Relaxed structures: amorphous Ba23Te77 oxide

A learned potential made each cell by melting and quenching, and DFT then relaxed it at 0 K.

A cell of the glass, with its volume free (Ba8O64Te28), relaxed in r2SCAN+rVV10:
100
Lattice="12.0225 0 0 0 12.0225 0 0 0 12.0225" pbc="T T T"
Te 3.311 5.789 0.009
O 9.972 7.757 0.135
O 1.568 5.263 0.156
O 6.309 6.704 0.224
O 8.538 4.591 0.256
Ba 9.764 10.305 0.733
O 3.725 3.827 0.894
O 11.297 4.734 0.894
O 6.983 0.023 0.991
O 1.084 2.625 0.961
Te 1.4 10.453 1.297
Te 9.697 4.014 1.608
Te 2.907 2.181 1.703
Te 5.788 3.766 1.689
O 4.445 11.329 1.739
Te 5.965 10.353 1.996
O 0.332 9.166 2.145
O 1.091 12.007 2.424
O 4.891 2.362 2.6
O 4.913 8.592 2.555
O 5.314 5.177 2.77
O 9.474 5.504 2.772
O 7.387 3.343 2.911
O 8.546 9.199 2.894
O 10.281 11.562 2.897
Te 11.461 0.935 3.124
Ba 7.199 6.942 3.062
O 2.231 2.69 3.339
Ba 11.64 7.094 3.377
Te 3.502 7.809 3.547
O 6.447 10.8 3.756
O 11.532 4.247 4.044
O 2.024 5.419 4.027
Te 7.5 1.784 4.112
O 9.344 1.888 4.404
O 2.967 9.354 4.514
Te 8.329 10.053 4.539
Te 1.294 3.946 4.835
O 0.004 0.754 4.86
O 4.596 7.195 4.881
Te 9.774 4.526 5.015
O 10.108 9.079 5.06
Ba 5.005 4.642 5.415
O 7.329 8.704 5.399
O 7.55 5.732 5.503
O 10.261 6.255 5.542
Te 1.298 10.212 5.476
O 7.011 2.675 5.648
O 0.541 8.444 5.743
O 3.956 2.516 6.199
O 1.026 5.15 6.48
Te 3.517 0.745 6.55
O 10.629 3.796 6.589
Te 10.792 8.934 6.811
Ba 4.859 9.259 6.785
O 5.21 11.978 6.761
Ba 10.577 1.161 6.947
O 11.746 10.574 6.889
Te 7.99 6.789 6.963
O 2.375 10.272 6.97
O 9.236 10.138 7.405
O 1.166 1.47 7.511
O 6.18 6.981 7.507
Te 11.678 5.128 7.792
O 5.169 4.461 8.097
O 8.403 5.198 8.067
Ba 6.243 2.083 8.158
O 3.686 6.872 8.275
O 3.494 1.17 8.48
O 8.3 0.426 8.601
Te 2.049 2.725 8.589
O 0.083 3.545 8.69
Te 7.912 10.617 8.722
O 1.199 5.862 9.111
Te 5.186 5.978 9.116
Te 2.005 7.571 9.089
O 3.562 9.613 9.263
O 10.929 0.753 9.525
O 9.167 3.011 9.475
Ba 1.174 11.417 9.48
O 11.784 8.179 9.87
O 8.126 6.988 10.008
Te 8.46 4.949 10.069
O 5.978 8.62 10.114
O 10.307 5.497 10.176
O 8.782 10.21 10.272
O 1.646 2.136 10.351
O 3.858 4.982 10.418
Te 9.538 1.435 10.499
O 5.638 11.269 10.651
O 6.714 1.822 10.803
O 2.636 7.461 10.891
Te 4.196 9.908 10.984
Te 11.33 6.952 11.224
O 2.967 11.286 11.298
Te 7.257 8.026 11.363
Te 0.342 3.541 11.528
O 10.725 2.361 11.784
Te 5.64 0.774 11.868
O 0.18 10.868 11.989

A cell of the glass, with its volume free (Ba9O65Te28), relaxed in r2SCAN+rVV10:
102
Lattice="12.2029 0 0 0 12.2029 0 0 0 12.2029" pbc="T T T"
Te 2.5 3.341 0.177
Te 0.445 8.988 0.198
O 12.031 1.553 0.297
O 7.608 10.708 0.443
O 6.665 8.072 0.584
O 3.923 4.184 0.973
O 2.392 9.434 1.004
O 4.878 10.052 0.987
Ba 10.529 3.726 1.185
O 1.029 4.037 1.21
Ba 6.425 5.291 1.164
O 9.17 6.154 1.3
Te 3.13 11.135 1.522
Ba 7.691 1.177 1.644
Te 6.627 9.615 1.607
O 1.111 11.697 1.645
O 2.444 1.849 1.698
O 10.361 8.585 1.843
O 10.541 12.022 1.971
O 11.775 5.916 2.225
O 5.237 0.655 2.415
Te 0.87 1.186 2.531
Te 1.437 5.652 2.513
Te 9.917 7.018 2.77
Te 9.612 10.598 2.88
O 6.28 3.172 2.953
O 5.49 6.956 3.096
O 8.935 3.093 3.178
Te 4.667 2.179 3.326
O 8.119 8.075 3.431
Te 3.068 8.153 3.74
O 7.656 5.517 3.776
O 1.301 7.398 3.806
O 8.623 12.043 3.865
O 1.508 4.583 4.007
O 1.717 0.677 4.117
O 2.671 9.849 4.322
O 10.725 10.278 4.288
Te 6.723 7.228 4.415
Te 7.82 3.704 4.51
O 5.766 9.245 4.588
O 4.961 1.667 5.088
O 3.578 7.385 5.426
Te 5.043 10.767 5.43
O 9.422 4.378 5.53
O 12.006 3.239 5.632
Ba 0.609 10.883 5.62
O 10.685 0.813 5.781
O 8.073 1.614 5.837
Te 8.905 12.163 5.838
Ba 2.362 2.534 5.932
O 9.872 7.07 6.053
Ba 0.469 5.936 6.177
O 6.506 11.307 6.408
Te 10.688 2.618 6.714
O 1.575 8.409 6.938
O 4.168 9.834 6.945
Te 9.18 5.656 7.165
Te 9.223 8.814 7.175
Te 3.414 8.115 7.337
O 10.908 9.509 7.293
O 3.226 0.43 7.366
O 4.417 3.562 7.433
Ba 5.983 1.513 7.622
O 1.959 4.559 7.817
O 10.772 4.942 7.766
O 12.097 2.027 7.983
O 8.995 0.404 8.073
O 1.079 10.945 8.241
O 9.187 7.366 8.457
Te 3.384 4.063 8.904
Te 0.812 9.17 8.933
O 8.47 9.811 8.862
Te 2.822 11.95 9.042
O 2.747 8.92 9.099
O 4.304 5.745 9.211
Te 6.339 5.442 9.261
O 1.041 6.826 9.357
O 1.85 1.303 9.625
Te 8.767 11.559 9.592
O 7.025 0.004 9.815
O 4.516 0.754 9.81
O 6.134 3.672 9.818
O 8.442 5.008 9.796
Te 0.09 2.173 9.881
O 11.404 0.537 10.114
Te 8.575 3.178 10.368
O 5.116 10.249 10.355
O 10.484 3.333 10.538
O 6.331 6.434 10.831
Te 0.472 6.109 10.945
O 1.079 9.9 10.854
O 2.091 5 11.114
Ba 8.755 7.734 11.166
Te 5.358 11.871 11.151
O 11.435 7.926 11.261
Ba 4.144 8.093 11.325
O 9.391 0.951 11.911
O 3.371 11.869 12.003
Te 10.998 0.043 12.093
O 8.124 3.472 12.154
O 1.476 7.325 12.18

A cell of the glass, with its volume free (Ba8O64Te28), relaxed in r2SCAN+rVV10:
100
Lattice="12.0245 0 0 0 12.0245 0 0 0 12.0245" pbc="T T T"
O 7.02 0.337 0.075
O 2.628 5.831 0.104
O 9.917 7.913 0.123
Te 10.618 10.845 0.098
O 6.801 9.588 0.434
O 12 12.003 0.64
Te 8.155 1.563 0.946
Ba 2.248 10.441 0.935
Te 3.88 7.062 0.952
O 9.571 4.793 1.09
Ba 7.649 7.018 1.149
Te 11.442 7.618 1.092
O 11.798 9.418 1.521
Te 3.506 2.505 1.639
O 6.788 2.488 1.749
O 3.784 0.661 1.878
O 1.637 2.612 2.044
O 2.286 7.634 2.058
Te 6.177 10.369 2.145
O 8.006 11.06 2.473
Te 11.975 1.317 2.643
O 6.357 5.815 3.04
O 6.433 8.783 3.027
O 1.197 0.096 3.202
O 3.465 5.424 3.17
O 9.251 6.946 3.226
O 10.54 11.854 3.246
Te 1.79 6.285 3.449
O 3.333 10.325 3.416
O 8.47 1.409 3.763
Ba 10.294 4.514 3.751
O 9.805 9.587 4.045
Te 8.929 11.482 4.118
O 5.744 11.676 4.076
Te 3.864 11.929 4.169
Te 6.939 2.459 4.316
O 11.753 2.18 4.362
Ba 0.503 9.87 4.38
Te 5.629 6.664 4.469
O 8.045 3.926 4.581
O 2.121 7.572 4.711
Te 3.531 3.925 4.847
Te 9.45 7.867 4.819
O 11.258 7.365 4.899
O 1.928 4.883 5.124
O 5.022 4.979 5.413
O 7.038 6.736 5.716
Te 0.892 1.546 6.006
O 3.738 11.178 6.001
O 6.935 1.987 6.134
O 0.376 11.828 6.179
Te 3.628 9.128 6.282
O 3.582 3.106 6.58
O 1.825 9.295 6.63
O 10.472 4.671 6.754
Ba 0.785 6.797 6.938
O 7.367 9.755 6.887
O 11.36 2.11 6.995
Ba 7.684 4.466 7.137
O 3.567 7.124 7.243
Ba 5.899 12.003 7.457
O 1.155 4.078 7.569
O 1.917 1.465 7.914
O 8.791 7.383 7.933
Te 7.043 8.245 7.868
O 11.239 8.938 7.867
Te 11.259 3.681 8.109
O 4.125 9.506 8.097
Te 2.695 3.118 8.415
Ba 1.221 10.835 8.698
O 9.374 2.457 8.821
O 5.927 5.434 8.903
Te 9.726 0.622 9.129
Te 3.938 7.459 9.058
O 7.862 0.115 9.205
O 4.507 1.514 9.221
O 11.211 6.517 9.225
Te 10.244 8.116 9.185
O 3.147 5.683 9.522
O 2.044 7.869 9.548
O 7.291 8.971 9.64
O 11.814 1.175 9.687
O 1.311 3.367 10.071
O 5.606 11.025 10.2
Te 6.027 4.763 10.621
Te 1.497 6.215 10.573
O 11.475 10.2 10.631
O 2.84 11.813 10.718
Te 7.366 10.667 10.793
Te 4.468 0.683 10.89
O 7.847 5.312 10.879
O 9.719 0.364 11.058
Te 0.625 1.974 11.165
Te 9.607 4.224 11.362
O 8.307 2.796 11.466
O 5.418 6.245 11.594
O 0.641 7.688 11.65
O 3.436 2.489 11.796
O 11.172 2.958 11.88
O 3.692 8.497 11.862

A cell of the glass, with its volume free (Ba8O64Te28), relaxed in r2SCAN+rVV10:
100
Lattice="12.0896 0 0 0 12.0896 0 0 0 12.0896" pbc="T T T"
O 5.847 9.886 0.17
Ba 4.248 3.147 0.304
Ba 11.573 0.902 0.406
Te 7.771 1.052 0.534
O 1.501 2.923 0.634
O 10.559 3.843 0.553
O 4.273 5.743 0.706
O 2.211 10.458 0.756
O 9.294 10.998 0.809
Te 4.771 11.319 1.002
O 6.343 0.032 1.758
Te 10.062 9.667 1.841
O 1.468 5.489 1.924
O 11.97 10.854 1.868
Te 7.11 4.958 2.013
O 1.784 8.198 2.049
O 8.507 8.343 1.98
O 3.708 1.169 2.145
Te 0.986 3.701 2.207
O 8.096 3.153 2.26
O 6.208 6.947 2.283
O 4.326 10.336 2.491
O 5.591 4.156 2.64
Te 1.474 10.11 2.597
O 10.364 1.628 2.835
Te 0.408 7.174 2.948
Te 6.735 8.644 2.88
O 2.658 3.466 3.202
Te 9.751 3.302 3.289
Ba 3.886 6.103 3.435
O 9.576 10.353 3.538
O 0.028 8.974 3.61
O 8.008 5.357 3.659
Te 3.707 1.898 3.847
Ba 7.911 0.268 4.175
O 4.989 8.378 4.2
O 1.38 6.703 4.457
Te 9.166 6.859 4.52
O 7.614 7.986 4.519
O 2.369 0.928 4.648
O 8.904 2.656 4.887
Te 4.589 10.026 5.04
O 6.379 10.541 4.983
O 11.409 4.258 5.114
O 2.246 9.305 5.275
O 4.07 4.338 5.522
Te 10.584 10.22 5.541
O 10.146 8.362 5.629
Te 0.643 3.273 5.937
O 8.78 6.129 6.149
O 8.988 10.924 6.093
O 11.614 1.502 6.359
O 3.299 6.92 6.42
Te 1.699 7.926 6.39
Te 7.801 3.318 6.499
O 7.117 1.614 6.638
O 1.527 4.998 6.67
O 4.841 9.207 6.776
Ba 1.616 11.712 6.856
Te 3.413 4.965 7.106
Ba 7.474 8.898 7.12
O 11.26 10.191 7.48
O 2.875 2.841 7.698
O 9.332 3.227 7.68
O 12.002 3.48 7.762
Ba 10.884 5.901 7.768
O 2.201 9.143 7.922
O 3.95 11.369 8.016
Te 10.95 1.89 8.186
O 6.539 3.783 8.338
O 6.061 6.698 8.361
O 9.633 8.063 8.437
Te 4.005 9.601 8.608
O 0.829 1.286 8.846
Ba 5.73 1.037 8.938
Te 7.041 5.401 9.207
Te 10.53 9.456 9.237
O 0.839 6.694 9.253
Te 2.027 2.69 9.397
O 6.281 10.285 9.367
O 9 10.549 9.451
O 11.067 3.02 10.004
O 3.427 1.782 10.188
O 3.283 5.285 10.255
O 3.03 10.381 10.301
O 10.273 5.664 10.448
O 5.972 5.167 10.764
O 0.428 11.366 10.814
Te 1.32 6.004 10.879
Te 7.373 10.078 10.875
Te 9.602 3.562 11.071
O 7.244 11.98 11.123
Te 4.402 6.573 11.17
O 9.75 8.413 11.182
Te 1.436 9.872 11.158
O 9.289 1.645 11.363
O 2.529 7.404 11.392
O 6.583 2.257 11.881
Te 10.188 6.794 11.951
O 12.043 7.149 12.062

A cell of the glass, with its volume free (Ba9O65Te28), relaxed in r2SCAN+rVV10:
102
Lattice="12.1034 0 0 0 12.1034 0 0 0 12.1034" pbc="T T T"
O 2.22 4.784 0.112
O 9.666 12.087 0.092
O 4.816 5.337 0.442
O 9.603 6.005 0.561
O 0.587 9.151 0.698
O 7.66 1.644 0.928
O 0.08 3.137 0.964
O 7.506 8.207 1.098
O 4.712 8.263 1.08
O 0.169 6.004 1.213
Te 10.88 7.283 1.18
O 6.19 11.434 1.242
Te 3.323 5.668 1.45
O 3.52 0.401 1.475
Te 1.717 10.353 1.519
O 0.633 11.869 1.539
Ba 6.156 3.653 1.726
Te 9.392 1.556 1.794
Te 6.145 8.578 2.363
O 3.425 4.141 2.548
Te 5.097 0.453 2.673
O 7.955 5.594 2.723
O 8.986 0.106 2.928
Ba 1.572 2.026 2.911
O 8.595 2.814 3.014
Te 9.864 4.812 3.136
O 5.726 6.822 3.09
O 10.504 6.691 3.153
O 4.667 10.832 3.315
O 11.248 1.362 3.59
O 1.275 8.589 3.92
Te 10.794 11.7 4.011
O 7.71 8.505 4.125
O 3.745 0.977 4.176
Te 1.38 6.711 4.152
O 11.562 4.26 4.27
O 6.136 4.262 4.401
Te 7.039 5.887 4.372
O 6.09 0.273 4.761
O 0.715 11.481 4.8
O 9.036 4.919 4.875
O 2.972 6.391 5.066
Te 7.608 10.135 5.105
Te 4.471 11.501 5.341
Ba 7.965 2.024 5.439
O 9.916 0.059 5.584
O 1.283 2.804 5.584
O 0.339 6.738 5.735
Te 11.589 3.142 5.822
Ba 3.849 3.707 5.821
Te 1.069 9.864 5.755
O 11.39 9.443 5.944
O 5.858 9.943 5.862
Ba 9.944 7.24 6.18
O 8.462 9.438 6.594
O 4.514 0.435 7.041
O 6.048 2.763 7.196
O 11.592 4.481 7.172
Te 4.033 7.487 7.247
Te 1.104 5.812 7.489
O 7.343 0.307 7.618
O 0.954 10.823 7.596
O 4.318 5.704 7.683
O 2.178 7.623 7.696
Te 1.578 0.58 7.919
O 7.668 6.373 7.917
Ba 10.242 11.006 7.909
Te 5.844 1.219 8.244
O 8.66 3.853 8.21
O 2.825 2.937 8.25
O 11.896 6.857 8.334
O 11.966 1.141 8.365
O 9.888 8.35 8.739
Te 7.043 4.855 8.767
O 4.539 8.391 8.839
Ba 7.162 8.964 8.791
Te 9.147 2.266 9.273
O 1.66 5.359 9.428
O 2.139 0.061 9.624
Te 2.888 3.951 9.8
Te 10.183 6.83 9.75
O 7.405 2.163 9.953
Ba 1.201 8.986 9.995
O 8.494 10.64 10.192
O 11.248 10.678 10.423
O 7.801 5.083 10.498
O 1.433 3.047 10.649
O 10.139 2.881 10.678
O 6.053 7.218 10.814
O 8.598 7.617 10.836
O 4.94 11.509 10.857
O 11.342 7.504 11.092
Ba 12.054 0.963 11.243
O 3.06 7.448 11.229
Te 4.59 8.428 11.195
Te 9.764 10.33 11.514
Te 3.524 0.414 11.552
Te 6.722 0.364 11.805
Te 0.342 4.493 11.861
O 2.536 10.791 11.86
O 5.307 1.643 12.013
Te 7.563 6.49 11.978

A cell of the glass, with its volume free (Ba8O64Te28), relaxed in r2SCAN+rVV10:
100
Lattice="11.9482 0 0 0 11.9482 0 0 0 11.9482" pbc="T T T"
O 4.271 1.326 0.062
O 11.187 2.911 0.231
O 7.823 6.139 0.205
O 5.94 8.212 0.618
Te 10.95 1.023 0.813
O 11.407 8.066 0.791
Te 2.889 0.383 1.027
Te 11.937 6.252 0.964
O 8.787 8.797 0.998
Ba 3.43 7.988 1.111
O 2.09 3.268 1.269
O 3.85 10.722 1.322
Te 5.859 2.089 1.4
O 6.556 0.372 1.5
O 10.894 10.695 1.468
Te 7.056 7.104 1.615
O 9.374 1.447 1.727
O 5.698 5.705 1.962
Te 9.026 3.489 2.33
Te 10.067 9.213 2.263
O 0.061 1.236 2.393
O 1.144 6.856 2.518
O 7.282 2.831 2.811
O 3.299 5.079 2.917
O 8.599 5.44 3.008
O 4.595 0.916 3.088
Te 2.485 3.309 3.054
O 8.613 10.387 3.1
Te 5.35 11.114 3.096
Te 0.64 11.569 3.569
O 0.867 4.214 3.659
O 4.591 7.462 3.653
O 9.859 3.21 3.939
Te 4.952 5.671 3.867
O 10.983 6.309 3.941
Te 0.902 6.068 4.341
Te 8.645 11.866 4.316
O 1.597 1.032 4.4
O 4.042 10.54 4.404
O 6.648 11.82 4.429
O 10.983 11.616 4.539
O 8.875 7.764 4.572
Te 9.236 5.896 4.789
O 6.785 6.396 5.223
Ba 5.877 2.366 5.252
Te 6.944 8.278 5.251
O 1.452 10.608 5.257
O 3.216 3.226 5.55
Ba 11.54 2.388 5.696
O 3.616 5.956 5.682
Te 2.947 11.672 5.817
O 8.698 10.944 5.891
O 0.284 4.985 6.043
Te 3.329 8.374 6.314
O 5.218 8.324 6.435
O 8.219 2.378 6.487
O 10.093 6.643 6.697
Ba 10.565 9.378 6.747
Te 3.396 4.472 6.92
O 0.716 7.557 6.923
O 7.691 8.443 6.982
O 3.309 10.179 7.053
O 5.316 0.982 7.227
O 1.677 0.673 7.286
O 5.211 4.271 7.264
Te 8.456 3.857 7.559
Te 11.66 6.108 7.573
O 10.31 3.693 7.76
Te 6.85 10.199 8.047
O 3.378 7.67 8.088
O 8.651 10.325 8.643
O 11.148 11.13 8.623
Ba 5.927 6.643 8.673
O 3.229 2.55 8.816
Te 5.283 1.269 9.029
Te 9.637 0.178 9.084
Te 2.089 1.064 9.088
O 10.768 7.746 9.134
O 7.945 3.033 9.25
O 3.745 0.059 9.284
O 6.403 9.056 9.424
O 6.517 11.786 9.407
O 8.515 5.823 9.482
O 11.134 1.559 9.734
Te 2.2 7.23 9.71
O 0.939 3.643 9.936
Te 11.098 3.379 10.249
O 3.77 6.523 10.4
Te 9.496 7.169 10.417
O 5.962 4.647 10.466
O 2.22 8.851 10.562
Te 7.658 4.165 10.923
Ba 11.889 10.059 10.909
O 9.472 11.617 10.872
Ba 3.319 4.065 11.137
O 10.689 5.921 11.183
O 1.766 11.859 11.582
Ba 7.139 10.464 11.665
O 6.96 2.463 11.816
O 1.507 6.316 11.809
